Crystal record: Sr2LiAuO4 (P4/mmm)

This crystal was built from Sr2AgAuO4 (C2/m; itself a constructed crystal) by replacing Ag by Li.

The geometry is from HSE06 (VASP, 520 eV cutoff) under symmetry constraints. Single-point runs followed with RPA@r2SCAN (VASP). Values from r2SCAN (VASP) and the machine-learned potential SevenNet-l3i5 follow a separate relaxation.

Computing times, on virtual CPUs of a shared Intel Xeon server
Method | k-points | One run
HSE06 (VASP) | 3×3×5 | not given
r2SCAN (VASP) | 4×4×7 | not given
MS2 (GPAW) | 4×4×7 | 4.6 min on 2 CPUs
MS-PBEl (VASP) | 4×4×7 | not given
RPA@r2SCAN (VASP) | n/a | not given
SevenNet-l3i5 | n/a | under 1 s on 1 CPU
One run is the wall time to compute the 8-atom cell from scratch, at fixed geometry with those k-points, plus any analysis of its bands, orbitals and charges, which differs between methods. Semilocal runs correct the energies, forces and stresses of HSE06 (VASP) for a coarse k-mesh, and a single run's time leaves them out. The RPA's time for a cell covers about twenty starts of its program, on the primitive cell and several k-meshes, which count as one run.

An atom moved by 0.9 Å as the cell relaxed, so its bonds may not be those that it was built with. The cell's proportions changed by 32% as it relaxed. The RPA's numerical error is about 5 meV per atom in a crystal with a clear gap and 15 in one without, or at times three times that, so it doesn't resolve smaller differences. The HSE06 k-mesh is coarse, which can put its gap about 0.05 eV off.

Property | Method and value
Band gap (eV) | HSE06 gives 3.04, r2SCAN gives 1.67
Formation energy (eV/atom) | HSE06 gives −1.917, r2SCAN gives −2.121, RPA@r2SCAN gives −2.077, SevenNet-l3i5 gives −1.871
Volume per atom (Å³) | HSE06 gives 13.95, r2SCAN gives 13.97, SevenNet-l3i5 gives 14.46
Bulk modulus (GPa) | SevenNet-l3i5 gives 78
Harmonic-mean electron mass (m_e) | HSE06 gives 0.940, r2SCAN gives 1.089
Harmonic-mean hole mass (m_e) | HSE06 gives 1.34, r2SCAN gives 1.34
Shear modulus (GPa) | SevenNet-l3i5 gives 44

In HSE06 the gap is direct.

At 0 K, PBEsol in the program VASP finds no imaginary vibration at the zone centre.

The crystal is tetragonal, P4/mmm (No. 123), with a = 5.709 Å, c = 3.424 Å. Its sites are O 4j (0.252, 0.252, 0); Sr 2e (0, 1/2, 1/2); Li 1a (0, 0, 0); Au 1c (1/2, 1/2, 0). Sr has 8 O at 2.65 Å; Li has 4 O at 2.03 Å; Au has 4 O at 2.00 Å.